Relaxed structures from a DFT study of these cases:
- Al in place of one Co atom in the top plane of the Co/Si-terminated CoSi2(110) surface
- Al in place of one Co atom 1.9 Å below the Co/Si-terminated CoSi2(110) surface
- Al in place of one Co atom 3.8 Å below the Co/Si-terminated CoSi2(110) surface

They can include metastable forms, forms that only their symmetry keeps from distorting, and reference structures, such as a clean host or a free molecule. Many lattices were held, and may come from another functional. Learned potentials proposed many of the starting structures, and made any amorphous part.

A slab (24 Co and 48 Si atoms), relaxed in rev-vdW-DF2 with the first 24 atoms held:
72
Lattice="9.2596 0 0 -3.0865 8.73 0 0 0 23" pbc="T T F"
Si 0.772 1.091 5.5
Co 3.086 1.091 5.5
Si 5.401 1.091 5.5
Co 0 3.274 5.5
Si 2.315 3.274 5.5
Si 6.945 3.274 5.5
Si -0.772 5.456 5.5
Si 3.858 5.456 5.5
Co 6.173 5.456 5.5
Si 0.772 7.639 5.5
Co 3.086 7.639 5.5
Si 5.402 7.639 5.5
Co 0 0 7.39
Si 2.315 0 7.39
Si 6.945 0 7.39
Si -0.772 2.183 7.39
Si 3.858 2.183 7.39
Co 6.173 2.183 7.39
Si 0.772 4.365 7.39
Co 3.087 4.365 7.39
Si 5.401 4.365 7.39
Si -2.315 6.548 7.39
Co 0 6.548 7.39
Si 2.315 6.548 7.39
Si 0.77 1.089 9.286
Co 3.087 1.091 9.288
Si 5.403 1.094 9.286
Co 0 3.274 9.288
Si 2.317 3.276 9.287
Si 6.943 3.271 9.286
Si -0.77 5.459 9.286
Si 3.856 5.454 9.286
Co 6.173 5.456 9.288
Si 0.77 7.636 9.286
Co 3.087 7.639 9.288
Si 5.403 7.641 9.286
Co 0 0 11.18
Si 6.947 0.004 11.171
Si 3.861 2.186 11.17
Co 6.173 2.183 11.18
Si 8.485 2.179 11.171
Si 0.774 4.369 11.17
Co 3.086 4.365 11.18
Si 5.399 4.362 11.171
Co 0 6.548 11.18
Si 2.312 6.544 11.171
Si -2.312 6.551 11.17
Si -0.774 8.727 11.171
Co 3.086 1.092 13.038
Co 0 3.274 13.038
Co 6.173 5.457 13.038
Co 3.086 7.639 13.038
Si 0.765 1.082 13.1
Si 5.408 1.101 13.1
Si 2.321 3.284 13.1
Si 6.938 3.265 13.1
Si 3.852 5.447 13.1
Si -0.765 5.466 13.1
Si 0.765 7.63 13.1
Si 5.408 7.648 13.1
Si 2.316 0.001 14.924
Si 6.945 0.001 14.922
Si -0.771 2.184 14.924
Si 3.858 2.182 14.923
Si 0.771 4.365 14.923
Si 5.402 4.366 14.924
Si -2.315 6.548 14.923
Si 2.315 6.548 14.923
Co 0 0.001 14.972
Co 6.173 2.183 14.972
Co 3.087 4.365 14.973
Co 0 6.548 14.972

A slab (1 Al, 23 Co and 48 Si atoms), relaxed in rev-vdW-DF2 with the first 24 atoms held:
72
Lattice="9.2596 0 0 -3.0865 8.73 0 0 0 23" pbc="T T F"
Si 0.772 1.091 5.5
Co 3.086 1.091 5.5
Si 5.401 1.091 5.5
Co 0 3.274 5.5
Si 2.315 3.274 5.5
Si 6.945 3.274 5.5
Si -0.772 5.456 5.5
Si 3.858 5.456 5.5
Co 6.173 5.456 5.5
Si 0.772 7.639 5.5
Co 3.086 7.639 5.5
Si 5.402 7.639 5.5
Co 0 0 7.39
Si 2.315 0 7.39
Si 6.945 0 7.39
Si -0.772 2.183 7.39
Si 3.858 2.183 7.39
Co 6.173 2.183 7.39
Si 0.772 4.365 7.39
Co 3.087 4.365 7.39
Si 5.401 4.365 7.39
Si -2.315 6.548 7.39
Co 0 6.548 7.39
Si 2.315 6.548 7.39
Si 0.768 1.086 9.299
Co 3.086 1.09 9.277
Si 5.4 1.096 9.294
Co -0.001 3.273 9.277
Si 2.317 3.277 9.29
Si 6.94 3.274 9.294
Si -0.767 5.456 9.294
Si 3.855 5.453 9.29
Co 6.174 5.457 9.277
Si 0.773 7.634 9.294
Co 3.087 7.64 9.277
Si 5.405 7.644 9.299
Co 0 0 11.203
Si 6.936 0.002 11.162
Si 3.842 2.173 11.19
Co 6.162 2.19 11.187
Si 8.483 2.189 11.162
Si 0.768 4.347 11.19
Co 3.086 4.365 11.184
Si 5.405 4.383 11.19
Si -2.31 6.541 11.163
Co 0.011 6.54 11.188
Si 2.331 6.557 11.19
Si -0.764 8.728 11.162
Si 0.752 1.064 13.128
Co 3.052 1.065 13.054
Si 5.39 1.116 13.097
Co -0.014 3.233 13.054
Si 2.321 3.283 13.109
Si 6.917 3.275 13.097
Si 3.851 5.447 13.11
Si -0.745 5.454 13.097
Co 6.185 5.497 13.054
Si 0.782 7.613 13.098
Co 3.12 7.664 13.054
Si 5.42 7.666 13.128
Si 3.824 2.166 14.968
Co 6.134 2.209 14.97
Si 0.766 4.328 14.968
Co 3.085 4.365 14.974
Si 5.405 4.401 14.968
Co 0.038 6.52 14.971
Si 2.348 6.564 14.968
Si 2.549 0.032 15.064
Si -0.821 2.414 15.064
Si 6.992 6.315 15.064
Si 3.622 8.698 15.064
Al 6.171 8.729 15.522

A slab (1 Al, 23 Co and 48 Si atoms), relaxed in rev-vdW-DF2 with the first 24 atoms held:
72
Lattice="9.2596 0 0 -3.0865 8.73 0 0 0 23" pbc="T T F"
Si 0.772 1.091 5.5
Co 3.086 1.091 5.5
Si 5.401 1.091 5.5
Co 0 3.274 5.5
Si 2.315 3.274 5.5
Si 6.945 3.274 5.5
Si -0.772 5.456 5.5
Si 3.858 5.456 5.5
Co 6.173 5.456 5.5
Si 0.772 7.639 5.5
Co 3.086 7.639 5.5
Si 5.402 7.639 5.5
Co 0 0 7.39
Si 2.315 0 7.39
Si 6.945 0 7.39
Si -0.772 2.183 7.39
Si 3.858 2.183 7.39
Co 6.173 2.183 7.39
Si 0.772 4.365 7.39
Co 3.087 4.365 7.39
Si 5.401 4.365 7.39
Si -2.315 6.548 7.39
Co 0 6.548 7.39
Si 2.315 6.548 7.39
Si 0.768 1.077 9.302
Co 3.087 1.091 9.284
Si 5.405 1.104 9.301
Co 0.005 3.271 9.284
Si 2.327 3.282 9.302
Si 6.949 3.257 9.286
Si -0.754 5.458 9.286
Si 3.841 5.453 9.287
Co 6.173 5.456 9.282
Si 0.761 7.631 9.302
Co 3.084 7.641 9.285
Si 5.399 7.656 9.287
Si 5.381 4.333 11.105
Si -2.292 6.578 11.105
Si 2.326 0.013 11.184
Si 6.925 0.003 11.175
Si -0.75 2.179 11.175
Si 3.85 2.168 11.184
Co 6.177 2.195 11.216
Si 0.783 4.346 11.175
Co 3.099 4.372 11.22
Co -0.011 6.539 11.216
Si 2.306 6.565 11.175
Co 6.171 8.716 11.219
Co 3.089 1.09 13.049
Co 0.009 3.267 13.05
Co 3.081 7.642 13.05
Si 0.783 1.089 13.158
Si 5.393 1.089 13.156
Si 7.005 3.077 13.175
Si 2.321 3.263 13.159
Si 3.661 5.445 13.18
Si -0.566 5.465 13.175
Al 6.178 5.454 13.243
Si 0.771 7.647 13.156
Si 5.346 7.829 13.179
Si 2.349 0.045 15.019
Co 9.249 0.016 15.038
Si 3.827 2.135 15.019
Co 6.186 2.164 15.034
Co 3.067 4.369 15.039
Co 0.022 6.541 15.035
Si -0.7 2.232 15.065
Si 0.748 4.28 15.065
Si 2.341 6.629 15.063
Si 3.79 8.679 15.062
Si 5.374 4.327 15.355
Si -2.287 6.586 15.355

A slab (1 Al, 23 Co and 48 Si atoms), relaxed in rev-vdW-DF2 with the first 24 atoms held:
72
Lattice="9.2596 0 0 -3.0865 8.73 0 0 0 23" pbc="T T F"
Si 0.772 1.091 5.5
Co 3.086 1.091 5.5
Si 5.401 1.091 5.5
Co 0 3.274 5.5
Si 2.315 3.274 5.5
Si 6.945 3.274 5.5
Si -0.772 5.456 5.5
Si 3.858 5.456 5.5
Co 6.173 5.456 5.5
Si 0.772 7.639 5.5
Co 3.086 7.639 5.5
Si 5.402 7.639 5.5
Co 0 0 7.39
Si 2.315 0 7.39
Si 6.945 0 7.39
Si -0.772 2.183 7.39
Si 3.858 2.183 7.39
Co 6.173 2.183 7.39
Si 0.772 4.365 7.39
Co 3.087 4.365 7.39
Si 5.401 4.365 7.39
Si -2.315 6.548 7.39
Co 0 6.548 7.39
Si 2.315 6.548 7.39
Si 0.768 1.072 9.293
Co 3.089 1.09 9.306
Si 5.406 1.116 9.296
Co 0.016 3.262 9.299
Si 2.332 3.284 9.293
Si 6.951 3.27 9.265
Si -0.766 5.452 9.266
Si 3.848 5.457 9.27
Co 6.171 5.458 9.313
Si 0.75 7.626 9.296
Si 5.398 7.648 9.27
Co 3.07 7.651 9.284
Si 6.932 0.04 11.142
Si 2.272 6.546 11.142
Si 2.323 0.025 11.196
Si -0.741 2.171 11.183
Si 3.837 2.166 11.197
Co 6.177 2.237 11.193
Si 0.793 4.34 11.183
Co 3.113 4.368 11.193
Si 5.42 4.398 11.209
Co -0.05 6.525 11.193
Si 6.919 6.518 11.209
Co 6.179 8.704 11.193
Si 3.905 5.495 13.005
Co 3.079 7.644 12.991
Si 5.38 7.582 13.005
Si 0.707 1.046 13.13
Si 5.388 1.099 13.054
Co 0.02 3.26 13.133
Si 2.336 3.35 13.13
Si 6.993 3.261 13.056
Si -0.744 5.415 13.056
Si 0.76 7.649 13.054
Co 3.046 1.12 13.186
Co 6.192 2.231 14.882
Si 3.932 2.383 14.866
Si 5.576 4.406 14.863
Si 6.965 6.369 14.864
Co -0.04 6.513 14.883
Si -0.936 8.594 14.866
Si 6.77 0.054 14.969
Si 8.498 2.025 14.979
Si 0.923 4.408 14.979
Co 3.293 4.609 14.963
Si 2.206 6.694 14.969
Co 6.011 8.454 14.963
Al 4.582 6.581 15.94

A slab (1 Al, 23 Co and 48 Si atoms), relaxed in rev-vdW-DF2 with the first 24 atoms held:
72
Lattice="9.2596 0 0 -3.0865 8.73 0 0 0 23" pbc="T T F"
Si 0.772 1.091 5.5
Co 3.086 1.091 5.5
Si 5.401 1.091 5.5
Co 0 3.274 5.5
Si 2.315 3.274 5.5
Si 6.945 3.274 5.5
Si -0.772 5.456 5.5
Si 3.858 5.456 5.5
Co 6.173 5.456 5.5
Si 0.772 7.639 5.5
Co 3.086 7.639 5.5
Si 5.402 7.639 5.5
Co 0 0 7.39
Si 2.315 0 7.39
Si 6.945 0 7.39
Si -0.772 2.183 7.39
Si 3.858 2.183 7.39
Co 6.173 2.183 7.39
Si 0.772 4.365 7.39
Co 3.087 4.365 7.39
Si 5.401 4.365 7.39
Si -2.315 6.548 7.39
Co 0 6.548 7.39
Si 2.315 6.548 7.39
Si 0.805 1.138 9.225
Si 5.368 7.592 9.225
Co 3.09 1.09 9.283
Si 5.393 1.116 9.291
Co -0.003 3.277 9.283
Si 2.325 3.289 9.304
Si 6.917 3.271 9.292
Si 3.848 5.441 9.304
Si -0.745 5.459 9.292
Co 6.176 5.453 9.283
Si 0.779 7.614 9.291
Co 3.083 7.64 9.283
Si 6.751 0.015 11.181
Si 3.832 2.182 11.227
Co 6.137 2.207 11.226
Si 8.409 2.359 11.181
Si 0.779 4.341 11.226
Co 3.086 4.365 11.215
Si 5.393 4.389 11.226
Si -2.237 6.371 11.181
Co 0.035 6.523 11.226
Si 2.34 6.548 11.227
Si -0.578 8.715 11.181
Al 0 0 11.388
Co 3.041 1.056 13.081
Co -0.018 3.219 13.081
Co 6.189 5.511 13.081
Co 3.13 7.674 13.081
Si 5.38 1.121 13.197
Si 2.321 3.282 13.16
Si 6.91 3.283 13.195
Si -0.738 5.447 13.195
Si 3.85 5.449 13.161
Si 0.791 7.609 13.197
Si 0.785 1.107 13.521
Si 5.387 7.623 13.521
Si 3.807 2.132 15.044
Co 6.148 2.201 15.045
Si 0.742 4.305 15.04
Co 3.085 4.365 15.009
Si 5.429 4.425 15.039
Co 0.023 6.529 15.046
Si 2.364 6.598 15.044
Si 2.409 0.033 15.147
Si -0.777 2.278 15.139
Si 6.947 6.452 15.14
Si 3.762 8.697 15.147
Co 9.258 0 15.289
